Relaxed structures: P63/mmc GaS(0001) on P-6m2 InSe(0001)

4 cells of GaS(0001) on 3 of InSe(0001), with [2-1-10] along [1-100]; the film is strained by −2.6% and −2.6% in the plane and +1.7% along its normal. The learned potential PET-MAD placed the film on the substrate, for up to three pairs of terminations. DFT then relaxed up to 6 Å on each side of the interface, with the rest of the substrate held and the rest of the film rigid, and the same atoms of each slab alone.

The interface (24 Ga, 24 In, 24 S and 24 Se atoms), relaxed in r2SCAN+rVV10:
96
Lattice="0 6.9732 0 -6.039 -3.4866 0 0 0 69.12" pbc="T T F"
Se -6.034 -3.48 7.321
Se -4.021 0.007 7.321
Se -2.008 3.493 7.321
In -6.034 -1.156 8.593
In -2.008 -1.156 8.593
In -4.021 2.331 8.593
In -2.013 -1.162 11.382
In -4.026 2.324 11.382
In 0 2.324 11.382
Se -4.026 0 12.65
Se 0 0 12.65
Se -2.013 3.487 12.65
Se -4.026 -2.324 15.772
Se -2.013 1.162 15.772
Se 0 4.649 15.772
In -4.026 0 17.04
In 0 0 17.04
In -2.013 3.487 17.04
In -4.026 0 19.827
In 0 0 19.827
In -2.013 3.487 19.827
Se -4.026 -2.324 21.095
Se -2.013 1.162 21.095
Se 0 4.649 21.095
Se -4.026 0 24.217
Se 0 0 24.217
Se -2.013 3.487 24.217
In -2.013 -1.162 25.485
In -4.026 2.324 25.485
In 0 2.324 25.485
In -2.013 -1.162 28.273
In -4.026 2.324 28.273
In 0 2.324 28.273
Se -4.026 0 29.541
Se 0 0 29.541
Se -2.013 3.487 29.541
Se -4.026 -2.324 32.662
Se -2.013 1.162 32.662
Se 0 4.649 32.662
In -4.027 0.001 33.923
In 0 0 33.924
In -2.013 3.486 33.924
In -4.03 0 36.707
In -2.012 3.48 36.709
In -0.001 6.969 36.71
Se -2.016 1.153 37.973
Se -4.021 4.65 37.967
Se -0.006 4.646 37.976
S -4.892 0.585 41.401
S -1.885 2.35 41.404
S -4.919 4.07 41.41
S -1.887 5.821 41.383
Ga -3.894 -1.161 42.513
Ga -0.893 0.592 42.514
Ga -3.898 2.333 42.52
Ga -0.872 4.089 42.512
Ga -3.894 -1.152 44.948
Ga -0.878 0.592 44.949
Ga -0.875 4.081 44.948
Ga -3.895 2.335 44.952
S -4.902 0.592 46.065
S -1.882 2.336 46.065
S -4.902 4.079 46.065
S -1.882 5.822 46.065
S -3.895 -1.149 49.264
S -0.875 0.595 49.264
S -3.895 2.338 49.264
S -0.875 4.081 49.264
Ga -4.901 0.595 50.38
Ga -1.881 2.338 50.38
Ga -4.901 4.082 50.38
Ga -1.881 5.825 50.38
Ga -4.898 0.593 52.816
Ga -1.879 2.337 52.816
Ga -4.898 4.08 52.816
Ga -1.879 5.823 52.816
S -3.891 -1.149 53.933
S -0.872 0.594 53.933
S -3.891 2.337 53.933
S -0.872 4.081 53.933
S -4.897 0.594 57.133
S -1.877 2.337 57.133
S -4.897 4.08 57.133
S -1.877 5.824 57.133
Ga -3.889 -1.15 58.249
Ga -0.87 0.593 58.249
Ga -3.889 2.336 58.249
Ga -0.87 4.08 58.249
Ga -3.898 -1.151 60.689
Ga -0.878 0.592 60.689
Ga -3.898 2.336 60.689
Ga -0.878 4.079 60.689
S -4.904 0.593 61.808
S -1.885 2.336 61.808
S -4.904 4.08 61.808
S -1.885 5.823 61.808

The strained slab of P63/mmc GaS(0001) alone (24 Ga and 24 S atoms), relaxed in r2SCAN+rVV10:
48
Lattice="0 6.9732 0 -6.039 -3.4866 0 0 0 33.6" pbc="T T F"
S -4.907 0.592 6.591
S -1.888 2.335 6.591
S -4.907 4.078 6.591
S -1.888 5.822 6.591
Ga -3.901 -1.152 7.71
Ga -0.881 0.591 7.71
Ga -3.901 2.335 7.71
Ga -0.881 4.078 7.71
Ga -3.892 -1.151 10.15
Ga -0.872 0.592 10.15
Ga -3.892 2.336 10.15
Ga -0.872 4.079 10.15
S -4.899 0.593 11.267
S -1.879 2.337 11.267
S -4.899 4.08 11.267
S -1.879 5.823 11.267
S -3.892 -1.148 14.466
S -0.873 0.595 14.466
S -3.892 2.339 14.466
S -0.873 4.082 14.466
Ga -4.898 0.596 15.581
Ga -1.878 2.339 15.581
Ga -4.898 4.082 15.581
Ga -1.878 5.826 15.581
Ga -4.895 0.594 18.018
Ga -1.876 2.338 18.018
Ga -4.895 4.081 18.018
Ga -1.876 5.824 18.018
S -3.888 -1.149 19.135
S -0.869 0.595 19.135
S -3.888 2.338 19.135
S -0.869 4.081 19.135
S -4.894 0.595 22.335
S -1.874 2.338 22.335
S -4.894 4.081 22.335
S -1.874 5.824 22.335
Ga -3.886 -1.149 23.45
Ga -0.867 0.594 23.45
Ga -3.886 2.337 23.45
Ga -0.867 4.081 23.45
Ga -3.895 -1.15 25.89
Ga -0.875 0.593 25.89
Ga -3.895 2.337 25.89
Ga -0.875 4.08 25.89
S -4.902 0.594 27.009
S -1.882 2.337 27.009
S -4.902 4.081 27.009
S -1.882 5.824 27.009
